Relaxed surfaces of Y3SrO5 (Cmcm)

Miller indices refer to the conventional cell with roughly a = 3.4 Å, b = 11.2 Å, c = 14.4 Å. A slab's termination, or an adsorbate's site, needn't be the most stable one. Unless it was free, the lattice is the bulk crystal's, which may come from another functional.

A (130) slab (50 O, 10 Sr and 30 Y atoms), relaxed in r2SCAN+rVV10 with the first 30 atoms held:
90
Lattice="7.513 0 0 0 14.0639 0 0 0 27.7353" pbc="T T F"
Y 6.148 8.611 11.917
Y 6.148 12.484 11.917
O 3.871 8.976 12.121
O 3.871 12.12 12.121
Sr 1.823 10.548 12.53
O 6.871 10.548 12.566
Sr 2.029 3.516 12.715
O 4.493 3.516 12.68
O 7.494 1.944 13.125
O 7.494 5.088 13.125
Y 5.216 1.58 13.328
Y 5.216 5.452 13.328
O 3.107 0.638 13.683
O 3.107 6.394 13.683
Y 0.808 0 13.868
Y 0.808 7.032 13.868
O 6.022 7.67 14.052
O 6.022 13.426 14.052
Y 3.914 8.611 14.407
Y 3.914 12.484 14.407
O 1.636 8.976 14.611
O 1.636 12.12 14.611
Sr 7.101 10.548 15.02
O 4.636 10.548 15.056
O 2.259 3.516 15.169
Sr 7.307 3.516 15.205
O 5.259 1.944 15.615
O 5.259 5.088 15.615
Y 2.981 1.58 15.818
Y 2.981 5.452 15.818
Sr 6.373 3.516 7.72
O 1.373 3.516 7.908
Y 2.181 1.563 8.333
Y 2.181 5.469 8.333
O 4.384 1.915 8.366
O 4.384 5.117 8.366
Y 5.237 7.06 8.786
Y 5.237 14.036 8.786
O 0.018 0.596 8.869
O 0.018 6.436 8.869
O 2.982 7.608 9.204
O 2.982 13.488 9.204
Y 0.82 8.623 9.314
Y 0.82 12.473 9.314
O 6.094 8.895 9.716
Sr 4.159 10.548 9.704
O 6.094 12.201 9.716
O 1.643 10.548 9.974
Sr 4.216 3.516 10.242
O 6.675 3.516 10.183
O 2.145 1.932 10.628
O 2.145 5.1 10.628
Y 7.435 1.598 10.832
Y 7.435 5.434 10.832
O 5.317 0.629 11.183
O 5.317 6.403 11.183
Y 3.005 7.061 11.384
Y 3.005 14.035 11.384
O 0.782 7.744 11.536
O 0.782 13.352 11.536
O 0.835 0.712 16.199
O 0.835 6.32 16.199
Y 6.125 0.029 16.351
Y 6.125 7.003 16.351
O 3.813 7.661 16.553
O 3.813 13.435 16.553
Y 1.694 8.63 16.903
Y 1.694 12.466 16.903
O 6.985 8.964 17.108
O 6.985 12.132 17.108
Sr 4.913 10.548 17.493
O 2.455 10.548 17.552
O 7.487 3.516 17.761
O 3.035 1.863 18.019
Sr 4.971 3.516 18.032
O 3.035 5.169 18.019
Y 0.797 1.591 18.422
Y 0.797 5.441 18.422
O 6.148 0.576 18.531
O 6.148 6.456 18.531
Y 3.893 0.028 18.949
Y 3.893 7.004 18.949
O 1.599 7.628 18.866
O 1.599 13.468 18.866
Y 6.949 8.595 19.403
O 4.746 8.947 19.369
O 4.746 12.148 19.369
Y 6.949 12.501 19.403
O 0.244 10.548 19.827
Sr 2.757 10.548 20.016

A (130) slab with Sr4 beyond the crystal's formula (40 O, 12 Sr and 24 Y atoms), relaxed in r2SCAN+rVV10:
76
Lattice="7.513 0 0 0 14.0639 0 0 0 30.1538" pbc="T T F"
Sr 4.877 3.516 7.694
Sr 2.119 10.548 8.385
O 4.578 3.516 10.029
Sr 1.735 3.516 10.137
Y 5.248 1.511 10.793
O 7.44 1.876 10.848
O 7.44 5.156 10.848
Y 5.248 5.52 10.793
Y 0.842 7.122 11.004
Y 0.842 13.974 11.004
O 3.061 0.573 11.283
O 3.061 6.459 11.283
Y 3.868 8.697 11.526
Y 3.868 12.399 11.526
O 5.998 7.631 11.623
O 5.998 13.465 11.623
Sr 7.25 10.548 11.69
O 1.658 8.874 12.13
O 1.658 12.222 12.13
O 4.757 10.548 12.313
O 2.218 3.516 12.586
Sr 7.244 3.516 12.785
O 5.163 1.922 13.02
O 5.163 5.11 13.02
Y 2.941 1.575 13.275
Y 2.941 5.457 13.275
O 0.812 0.637 13.697
O 0.812 6.395 13.697
Y 6.083 7.054 13.776
Y 6.083 14.042 13.776
O 3.847 7.702 14.103
O 3.847 13.394 14.103
Y 1.66 8.627 14.291
Y 1.66 12.469 14.291
O 6.958 8.933 14.629
O 6.958 12.163 14.629
Sr 4.96 10.548 14.735
O 2.472 10.548 14.936
O 7.466 3.516 15.218
Sr 4.978 3.516 15.419
O 2.98 1.901 15.525
O 2.98 5.131 15.525
Y 0.765 1.595 15.863
Y 0.765 5.437 15.863
O 6.091 0.67 16.051
O 6.091 6.362 16.051
Y 3.855 0.022 16.378
Y 3.855 7.01 16.378
O 1.613 7.669 16.457
O 1.613 13.427 16.457
Y 6.997 8.607 16.879
Y 6.997 12.489 16.879
O 4.775 8.954 17.133
O 4.775 12.142 17.133
Sr 2.694 10.548 17.369
O 0.207 10.548 17.568
O 5.181 3.516 17.84
O 0.767 1.842 18.023
O 0.767 5.19 18.023
O 3.94 0.599 18.531
Sr 2.688 3.516 18.464
O 3.94 6.433 18.531
Y 6.07 1.665 18.628
Y 6.07 5.367 18.628
O 6.877 7.605 18.87
O 6.877 13.491 18.87
Y 1.583 0.09 19.149
Y 1.583 6.942 19.149
O 2.498 8.908 19.306
O 2.498 12.188 19.306
Y 4.69 8.543 19.361
Y 4.69 12.552 19.361
Sr 0.69 10.548 20.017
O 5.36 10.548 20.125
Sr 0.306 3.516 21.769
Sr 5.061 10.548 22.459

A (130) slab with Sr4O2 beyond the crystal's formula (42 O, 12 Sr and 24 Y atoms), relaxed in r2SCAN+rVV10:
78
Lattice="7.513 0 0 0 14.0639 0 0 0 30.1538" pbc="T T F"
Sr 4.903 3.516 7.721
Sr 1.944 10.55 8.514
O 4.579 3.516 10.046
Sr 1.743 3.515 10.135
O 3.499 10.551 10.143
Y 5.228 1.484 10.796
O 7.427 1.874 10.847
O 7.427 5.158 10.847
Y 5.228 5.547 10.796
Y 0.826 13.98 11.05
Y 0.828 7.115 11.052
O 3.05 0.545 11.28
O 3.05 6.487 11.282
Y 3.84 8.859 11.451
Y 3.84 12.238 11.457
O 6.013 7.662 11.597
O 6.013 13.435 11.599
Sr 7.259 10.547 11.971
O 1.664 8.894 12.155
O 1.66 12.203 12.155
O 4.818 10.547 12.496
O 2.226 3.516 12.582
Sr 7.243 3.517 12.753
O 5.157 1.902 13.016
O 5.158 5.131 13.017
Y 2.934 1.558 13.268
Y 2.935 5.473 13.27
O 0.807 0.621 13.672
O 0.808 6.411 13.67
Y 6.057 7.104 13.758
Y 6.057 13.994 13.759
O 3.843 7.678 14.15
O 3.843 13.415 14.146
Y 1.7 8.614 14.316
Y 1.698 12.482 14.317
O 6.987 8.954 14.62
O 6.985 12.145 14.623
Sr 4.957 10.549 14.855
O 2.47 10.548 14.968
O 7.468 3.516 15.186
Sr 4.981 3.515 15.299
O 2.953 1.919 15.531
O 2.951 5.11 15.534
Y 0.727 1.582 15.837
Y 0.725 5.45 15.838
O 6.095 0.648 16.007
O 6.095 6.386 16.004
Y 3.881 0.07 16.395
Y 3.882 6.96 16.395
O 1.617 7.653 16.483
O 1.618 13.443 16.482
Y 7.003 8.591 16.884
Y 7.004 12.506 16.886
O 4.78 8.933 17.137
O 4.781 12.162 17.138
Sr 2.695 10.547 17.401
O 0.199 10.548 17.572
O 5.12 3.517 17.658
O 0.765 1.861 17.999
O 0.761 5.17 17.999
Sr 2.679 3.517 18.183
O 3.925 0.629 18.555
O 3.925 6.402 18.557
Y 6.098 1.826 18.697
Y 6.098 5.205 18.703
O 6.888 7.577 18.872
O 6.888 13.519 18.874
Y 1.599 0.084 19.104
Y 1.597 6.949 19.102
O 2.511 8.906 19.307
O 2.511 12.19 19.307
Y 4.71 8.516 19.357
Y 4.71 12.58 19.357
O 6.439 3.513 20.01
Sr 0.682 10.549 20.019
O 5.359 10.548 20.108
Sr 0.481 3.514 21.64
Sr 5.035 10.547 22.433

A (130) slab with Sr6O2 beyond the crystal's formula (42 O, 14 Sr and 24 Y atoms), relaxed in r2SCAN+rVV10:
80
Lattice="7.513 0 0 0 14.0639 0 0 0 30.5238" pbc="T T F"
Sr 4.922 3.624 7.895
Sr 5.461 9.29 8.701
Sr 1.94 10.653 8.805
O 4.585 3.531 10.223
O 3.82 10.31 10.187
Sr 1.734 3.514 10.312
Y 5.22 1.483 10.966
O 7.431 1.842 11.014
Y 5.219 5.563 10.96
O 7.418 5.175 11.053
Y 0.806 7.142 11.195
Y 0.872 13.957 11.22
O 3.064 0.553 11.48
O 3.013 6.484 11.494
Y 3.912 12.212 11.564
O 5.982 7.688 11.844
Y 3.838 8.763 11.831
O 5.977 13.408 11.779
O 1.636 8.901 12.337
Sr 7.234 10.557 12.253
O 1.734 12.169 12.309
O 4.77 10.583 12.724
O 2.219 3.503 12.76
Sr 7.236 3.502 12.92
O 5.163 1.899 13.192
O 5.145 5.125 13.219
Y 2.921 5.454 13.442
Y 2.936 1.554 13.467
O 0.818 0.602 13.85
O 0.801 6.409 13.883
Y 6.055 13.982 13.934
Y 6.076 7.058 13.967
O 3.842 7.72 14.272
O 3.84 13.448 14.365
Y 1.667 8.62 14.51
Y 1.726 12.487 14.481
O 6.967 8.945 14.808
O 7.002 12.124 14.776
Sr 4.943 10.543 15.074
O 2.455 10.547 15.168
Sr 4.995 3.521 15.45
O 7.483 3.517 15.356
O 2.936 1.94 15.748
O 2.971 5.119 15.715
Y 0.699 1.577 16.043
Y 0.758 5.443 16.014
O 6.098 0.616 16.159
O 6.096 6.344 16.252
Y 3.883 0.082 16.59
Y 3.862 7.006 16.557
O 1.624 7.655 16.641
O 1.607 13.462 16.674
Y 7.017 8.61 17.081
Y 7.002 12.51 17.056
O 4.793 8.939 17.304
O 4.775 12.165 17.331
Sr 2.702 10.562 17.603
O 5.168 3.481 17.8
O 0.206 10.561 17.764
O 0.691 1.895 18.215
O 0.789 5.163 18.186
Sr 2.704 3.507 18.271
O 3.961 0.656 18.745
Y 6.1 5.301 18.693
O 3.956 6.376 18.68
Y 6.026 1.852 18.96
O 6.925 7.58 19.03
O 6.874 13.511 19.044
Y 1.553 0.107 19.304
Y 1.619 6.922 19.329
O 2.52 8.889 19.471
O 2.507 12.222 19.51
Y 4.719 8.501 19.564
Y 4.718 12.581 19.557
Sr 0.691 10.55 20.212
O 6.118 3.754 20.337
O 5.353 10.533 20.301
Sr 0.485 3.411 21.719
Sr 4.477 4.774 21.823
Sr 5.016 10.44 22.629

A (130) slab with Sr6Y2O4 beyond the crystal's formula (44 O, 14 Sr and 26 Y atoms), relaxed in r2SCAN+rVV10:
84
Lattice="7.513 0 0 0 14.0639 0 0 0 30.5238" pbc="T T F"
Sr 4.957 3.461 7.868
Sr 6.116 8.757 8.366
Y 5.827 12.346 8.757
Sr 2.036 11.025 8.857
O 7.015 10.753 9.44
O 3.993 12.096 9.729
O 4.573 3.551 10.201
Sr 1.779 3.52 10.37
Y 5.282 5.53 10.94
Y 5.243 1.57 10.977
O 7.423 1.972 11.135
O 7.457 5.119 11.108
Y 0.796 0.026 11.2
Y 0.866 7.055 11.204
O 3.04 0.668 11.478
O 3.062 6.418 11.479
O 6.04 7.658 11.845
Y 3.852 8.621 11.831
Y 3.885 12.493 11.815
Sr 7.184 10.509 11.892
O 6.018 13.504 11.853
O 1.619 12.229 12.199
O 1.642 8.868 12.281
O 4.715 10.528 12.48
O 2.225 3.526 12.809
Sr 7.249 3.548 13.027
O 5.178 5.115 13.241
O 5.157 1.953 13.271
Y 2.944 1.6 13.488
Y 2.97 5.446 13.476
O 0.814 0.652 13.922
O 0.816 6.384 13.907
Y 6.102 0.037 13.987
Y 6.101 7.029 13.972
O 3.845 7.718 14.213
O 3.836 13.396 14.233
Y 1.621 12.471 14.407
Y 1.629 8.627 14.458
O 6.939 8.938 14.794
O 6.944 12.167 14.77
Sr 4.945 10.549 14.904
O 2.445 10.56 15.051
O 7.493 3.504 15.473
Sr 4.993 3.515 15.62
O 2.999 5.126 15.73
O 2.994 1.897 15.754
Y 0.804 1.593 16.117
Y 0.796 5.437 16.066
O 6.102 0.668 16.291
O 6.093 6.346 16.311
Y 3.836 14.027 16.537
Y 3.837 7.035 16.552
O 1.609 7.679 16.617
O 1.611 13.412 16.602
Y 6.968 8.618 17.048
Y 6.994 12.464 17.035
O 4.76 8.949 17.283
O 4.781 12.111 17.253
Sr 2.689 10.516 17.497
O 0.2 10.538 17.715
O 5.223 3.536 18.044
O 0.783 5.196 18.243
O 0.806 1.835 18.325
Sr 2.754 3.555 18.632
O 3.92 0.56 18.671
Y 6.053 1.57 18.709
Y 6.086 5.443 18.692
O 3.898 6.405 18.679
O 6.876 7.646 19.045
O 6.898 13.396 19.046
Y 1.559 7.009 19.319
Y 1.629 14.038 19.324
O 2.481 8.945 19.415
O 2.515 12.092 19.389
Y 4.695 12.494 19.547
Y 4.656 8.534 19.584
Sr 0.647 10.544 20.154
O 5.365 10.513 20.323
O 5.945 1.968 20.795
O 2.923 3.311 21.084
Sr 0.389 3.038 21.667
Y 4.111 1.718 21.767
Sr 3.822 5.307 22.158
Sr 4.981 10.603 22.655

A (130) slab with Sr5Y3O3 beyond the crystal's formula (38 O, 12 Sr and 24 Y atoms), relaxed in r2SCAN+rVV10:
74
Lattice="7.513 0 0 0 14.0639 0 0 0 30.1538" pbc="T T F"
Sr 5.467 3.637 7.829
Sr 2.106 10.608 8.414
Sr 1.97 3.257 10.099
O 4.611 3.522 10.076
Y 5.281 1.498 10.799
Y 5.073 5.564 10.817
O 7.47 1.857 10.852
Y 0.818 7.262 10.884
Y 0.841 13.948 11.009
O 3.055 0.621 11.268
O 3.09 6.544 11.267
Y 3.868 8.737 11.542
Y 3.875 12.411 11.525
O 6.05 7.622 11.591
O 6.013 13.459 11.62
Sr 7.239 10.588 11.747
O 1.639 8.872 12.124
O 1.681 12.224 12.144
O 4.759 10.577 12.342
O 2.245 3.501 12.581
Sr 7.268 3.503 12.749
O 5.18 1.914 13.025
O 5.134 5.122 13.002
Y 2.957 1.565 13.292
Y 2.87 5.479 13.254
O 0.819 0.629 13.701
O 0.805 6.397 13.75
Y 6.093 7.043 13.767
Y 6.088 14.032 13.78
O 3.855 7.734 14.095
O 3.842 13.422 14.108
Y 1.659 8.627 14.293
Y 1.671 12.467 14.307
O 6.954 8.922 14.649
O 6.964 12.145 14.61
Sr 4.961 10.51 14.775
O 2.469 10.547 14.967
O 7.469 3.517 15.187
Sr 4.977 3.553 15.379
O 2.974 1.919 15.544
O 2.984 5.142 15.505
Y 0.754 1.597 15.847
Y 0.766 5.437 15.861
O 6.096 0.642 16.046
O 6.083 6.329 16.059
Y 3.85 0.032 16.373
Y 3.845 7.021 16.387
O 1.62 7.667 16.404
O 1.606 13.435 16.453
Y 7.068 8.585 16.9
Y 6.982 12.499 16.862
O 4.758 12.15 17.129
O 4.804 8.941 17.152
Sr 2.67 10.561 17.405
O 0.18 10.563 17.573
O 5.179 3.487 17.812
O 0.744 1.84 18.01
O 0.786 5.192 18.03
Sr 2.699 3.476 18.407
O 3.925 0.605 18.533
Y 6.063 1.653 18.629
Y 6.07 5.327 18.611
O 3.888 6.442 18.563
O 6.848 7.52 18.887
O 6.883 13.443 18.886
Y 1.584 0.116 19.144
Y 1.607 6.802 19.269
Y 4.865 8.5 19.336
O 2.468 12.207 19.302
Y 4.657 12.566 19.354
O 5.327 10.542 20.078
Sr 0.455 10.807 20.054
Sr 0.319 3.456 21.74
Sr 4.471 10.427 22.325

A (130) slab with Sr6 beyond the crystal's formula (40 O, 14 Sr and 24 Y atoms), relaxed in r2SCAN+rVV10:
78
Lattice="7.513 0 0 0 14.0639 0 0 0 30.5238" pbc="T T F"
Sr 5.997 3.882 8.247
Sr 1.992 10.601 8.841
Sr 5.558 9.036 8.914
Sr 2.143 3.077 10.299
O 4.723 3.534 10.292
O 3.849 10.244 10.254
Y 5.284 1.441 10.975
O 7.47 1.801 10.994
Y 5.01 5.64 11.006
Y 0.801 7.198 11.192
Y 0.872 13.902 11.209
O 3.005 0.725 11.409
O 3.024 6.588 11.497
Y 3.942 12.171 11.546
O 5.943 7.742 11.779
O 5.987 13.388 11.777
Y 3.813 8.793 11.98
O 1.787 12.183 12.316
O 1.576 8.916 12.368
Sr 7.218 10.55 12.373
O 2.265 3.489 12.762
Sr 7.274 3.502 12.833
O 4.76 10.632 12.798
O 5.184 1.875 13.193
O 5.125 5.144 13.222
Y 2.869 5.463 13.448
Y 2.947 1.533 13.488
O 0.826 0.586 13.862
O 0.816 6.433 13.868
Y 6.064 13.963 13.939
Y 6.078 7.048 13.961
O 3.836 7.768 14.259
O 3.834 13.487 14.365
Y 1.746 12.48 14.501
Y 1.666 8.615 14.55
O 6.949 8.946 14.811
O 7.019 12.101 14.756
O 2.445 10.544 15.232
Sr 4.931 10.515 15.156
O 7.493 3.52 15.292
Sr 5.007 3.549 15.368
O 2.989 5.118 15.713
O 2.919 1.963 15.768
Y 0.679 1.584 16.023
Y 0.759 5.449 15.974
O 6.104 0.577 16.158
O 6.102 6.296 16.265
Y 3.874 0.101 16.585
Y 3.86 7.016 16.563
O 1.609 7.631 16.656
O 1.599 13.478 16.662
Y 6.991 12.531 17.036
Y 7.069 8.601 17.076
O 4.813 8.92 17.302
O 4.754 12.189 17.331
O 5.178 3.432 17.726
Sr 2.664 10.562 17.691
O 0.16 10.575 17.762
O 0.638 1.881 18.208
Sr 2.72 3.514 18.151
O 0.849 5.147 18.156
Y 6.125 5.271 18.544
O 3.951 0.676 18.747
O 3.995 6.322 18.744
Y 5.996 1.893 18.978
O 6.914 7.476 19.027
O 6.933 13.339 19.115
Y 1.553 0.162 19.315
Y 1.624 6.866 19.331
Y 4.928 8.424 19.518
O 2.468 12.263 19.53
Y 4.654 12.623 19.549
O 5.215 10.53 20.232
Sr 0.282 10.986 20.225
O 6.089 3.819 20.27
Sr 4.38 5.028 21.61
Sr 0.433 3.463 21.683
Sr 3.941 10.182 22.277

A (130) slab with Sr6 beyond the crystal's formula (40 O, 14 Sr and 24 Y atoms), relaxed in r2SCAN+rVV10:
78
Lattice="7.513 0 0 0 14.0639 0 0 0 30.5238" pbc="T T F"
Sr 4.862 3.516 7.869
Sr 5.614 10.548 8.222
Sr 1.933 10.548 8.516
O 4.576 3.516 10.203
Sr 1.73 3.516 10.326
Y 5.234 1.506 10.973
O 7.432 1.87 11.03
O 7.432 5.162 11.03
Y 5.234 5.526 10.973
Y 0.809 7.137 11.186
Y 0.809 13.959 11.186
O 3.052 0.573 11.469
O 3.052 6.459 11.469
Y 3.883 8.707 11.691
Y 3.883 12.389 11.691
O 6.004 7.625 11.832
O 6.004 13.47 11.832
Sr 7.249 10.548 12.032
O 1.669 8.877 12.302
O 1.669 12.219 12.302
O 4.736 10.548 12.544
O 2.215 3.516 12.769
Sr 7.239 3.516 12.962
O 5.156 1.924 13.207
O 5.156 5.108 13.207
Y 2.933 1.573 13.459
Y 2.933 5.459 13.459
O 0.81 0.636 13.886
O 0.81 6.396 13.886
Y 6.079 7.052 13.968
Y 6.079 14.044 13.968
O 3.846 7.69 14.297
O 3.846 13.405 14.297
Y 1.672 8.621 14.47
Y 1.672 12.475 14.47
O 6.967 8.943 14.799
O 6.967 12.153 14.799
Sr 4.952 10.548 14.95
O 2.465 10.548 15.128
O 7.473 3.516 15.396
Sr 4.987 3.516 15.573
O 2.971 1.911 15.725
O 2.971 5.121 15.725
Y 0.753 1.589 16.054
Y 0.753 5.443 16.054
O 6.092 0.658 16.226
O 6.092 6.373 16.226
Y 3.859 0.02 16.556
Y 3.859 7.012 16.556
O 1.615 7.668 16.638
O 1.615 13.428 16.638
Y 7.005 8.605 17.065
Y 7.005 12.491 17.065
O 4.782 8.955 17.317
O 4.782 12.14 17.317
Sr 2.699 10.548 17.562
O 0.21 10.548 17.755
O 5.202 3.516 17.98
O 0.756 1.845 18.221
O 0.756 5.187 18.221
Sr 2.689 3.516 18.492
O 3.934 0.593 18.692
O 3.934 6.438 18.692
Y 6.055 1.675 18.833
Y 6.055 5.357 18.833
O 6.886 7.605 19.055
O 6.886 13.491 19.055
Y 1.616 0.105 19.338
Y 1.616 6.927 19.338
O 2.506 8.902 19.494
O 2.506 12.193 19.494
Y 4.704 8.538 19.551
Y 4.704 12.558 19.551
Sr 0.695 10.548 20.198
O 5.362 10.548 20.321
Sr 0.492 3.516 22.007
Sr 4.324 3.516 22.302
Sr 5.076 10.548 22.655

A (130) slab with SrYO3 beyond the crystal's formula (48 O, 10 Sr and 28 Y atoms), relaxed in r2SCAN+rVV10:
86
Lattice="7.513 0 0 0 14.0639 0 0 0 28.2177" pbc="T T F"
Y 2.961 13.983 7.492
O 4.985 0.519 7.869
Sr 1.735 10.811 8.012
Y 6.117 12.652 8.232
O 0.919 13.331 8.199
O 3.789 12.203 8.599
O 7.033 10.847 8.765
Sr 1.864 3.571 9.192
O 4.362 3.66 9.369
Y 5.206 1.697 9.655
O 7.419 5.218 9.824
Y 5.219 5.526 9.821
O 7.398 2.018 9.919
Y 0.867 7.132 10.081
Y 0.846 0.091 10.214
O 3.086 0.62 10.362
O 3.032 6.453 10.375
O 6.059 13.395 10.502
O 5.991 7.679 10.681
Y 3.865 8.643 10.668
Y 3.81 12.47 10.742
Sr 7.146 10.544 11.054
O 1.658 8.892 11.188
O 1.635 12.204 11.17
O 4.641 10.528 11.411
O 2.188 3.519 11.693
Sr 7.233 3.558 11.785
O 5.178 5.141 12.08
O 5.19 1.943 12.168
Y 3.007 1.621 12.344
Y 2.957 5.426 12.33
O 0.836 0.631 12.706
O 0.814 6.399 12.728
Y 6.08 0.014 12.786
Y 6.093 7.059 12.81
O 3.844 7.712 13.121
O 3.846 13.392 13.12
Y 1.658 8.631 13.342
Y 1.641 12.475 13.344
O 6.951 8.957 13.634
O 6.928 12.157 13.594
Sr 4.893 10.558 13.826
O 2.435 10.552 13.979
O 7.503 3.512 14.239
Sr 5.045 3.506 14.392
O 3.01 1.907 14.624
O 2.987 5.107 14.584
Y 0.784 1.589 14.874
Y 0.767 5.433 14.876
O 6.092 0.672 15.098
O 6.094 6.352 15.096
Y 3.845 7.005 15.407
Y 3.858 14.05 15.432
O 1.611 7.665 15.49
O 1.589 13.433 15.512
Y 6.981 8.638 15.887
Y 6.931 12.443 15.874
O 4.748 12.121 16.049
O 4.76 8.923 16.138
Sr 2.705 10.506 16.432
O 0.237 10.545 16.525
O 5.297 3.536 16.807
O 0.79 1.86 17.047
O 0.767 5.172 17.03
Sr 2.792 3.52 17.163
Y 6.128 1.594 17.476
Y 6.073 5.421 17.549
O 3.947 6.385 17.537
O 3.879 0.668 17.715
O 6.906 7.611 17.843
O 6.852 13.444 17.856
Y 1.579 13.973 18.003
Y 1.558 6.931 18.136
O 2.54 12.046 18.299
Y 4.719 8.538 18.397
O 2.519 8.846 18.394
Y 4.732 12.367 18.563
O 5.576 10.404 18.848
Sr 0.561 10.493 19.026
O 2.905 3.217 19.452
O 6.149 1.861 19.618
O 1.506 0.733 20.018
Y 3.821 1.412 19.986
Sr 0.69 3.253 20.206
O 4.953 13.545 20.348
Y 6.977 0.081 20.725

A (130) slab with SrYO3 beyond the crystal's formula (48 O, 10 Sr and 28 Y atoms), relaxed in r2SCAN+rVV10:
86
Lattice="7.513 0 0 0 14.0639 0 0 0 27.4803" pbc="T T F"
Y 0.402 12.122 7.343
Y 0.787 8.758 7.417
Sr 4.311 10.112 7.671
O 2.807 8.157 7.865
O 6.326 8.922 8.239
O 6.051 12 8.232
O 1.555 10.678 8.283
Sr 4.122 3.489 8.936
O 6.644 3.485 8.961
Y 7.481 1.567 9.412
Y 7.47 5.397 9.445
O 2.147 5.072 9.503
O 2.158 1.93 9.607
Y 3.06 7.076 9.646
Y 2.981 14.03 9.682
O 5.234 0.658 9.911
O 5.308 6.337 9.952
O 0.802 7.647 10.336
Y 6.178 8.582 10.312
Y 6.073 12.454 10.305
O 0.734 13.441 10.34
O 3.932 8.911 10.709
Sr 1.862 10.541 10.668
O 3.83 12.223 10.733
O 6.913 10.547 11.06
O 4.431 3.512 11.349
Sr 1.97 3.524 11.479
O 7.397 1.916 11.73
O 7.415 5.096 11.747
Y 5.186 1.573 11.943
Y 5.188 5.442 11.973
O 3.04 0.637 12.388
O 3.062 6.382 12.397
Y 0.812 0.008 12.453
Y 0.842 7.012 12.454
O 6.075 7.669 12.734
O 6.057 13.409 12.724
Y 3.888 8.625 12.896
Y 3.866 12.474 12.931
O 1.681 8.956 13.22
O 1.668 12.149 13.259
Sr 7.155 10.556 13.454
O 4.672 10.549 13.553
O 2.223 3.515 13.927
Sr 7.252 3.508 14.026
O 5.227 1.915 14.222
O 5.214 5.108 14.26
Y 3.029 1.59 14.55
Y 3.007 5.439 14.585
O 0.82 6.395 14.747
O 0.838 0.655 14.756
Y 6.053 7.052 15.027
Y 6.083 14.056 15.027
O 3.833 7.682 15.084
O 3.855 13.427 15.093
Y 1.706 8.622 15.507
Y 1.709 12.491 15.537
O 6.993 8.968 15.733
O 7.01 12.148 15.75
Sr 4.924 10.54 16.001
O 2.464 10.552 16.131
O 7.495 3.517 16.421
O 3.065 1.841 16.747
Sr 5.033 3.522 16.812
O 2.963 5.152 16.771
O 6.16 0.623 17.141
O 6.092 6.417 17.144
Y 0.822 1.61 17.176
Y 0.717 5.482 17.168
O 1.587 7.726 17.528
O 1.661 13.406 17.569
Y 3.914 0.033 17.798
Y 3.835 6.988 17.834
O 4.737 12.134 17.873
Y 6.938 8.667 18.035
O 4.747 8.992 17.977
Y 6.927 12.497 18.068
O 0.251 10.579 18.52
Sr 2.773 10.575 18.545
O 0.844 2.064 19.248
O 5.34 3.386 19.197
O 0.569 5.142 19.241
O 4.088 5.907 19.615
Sr 2.584 3.952 19.809
Y 6.493 1.942 20.137
Y 6.108 5.306 20.063
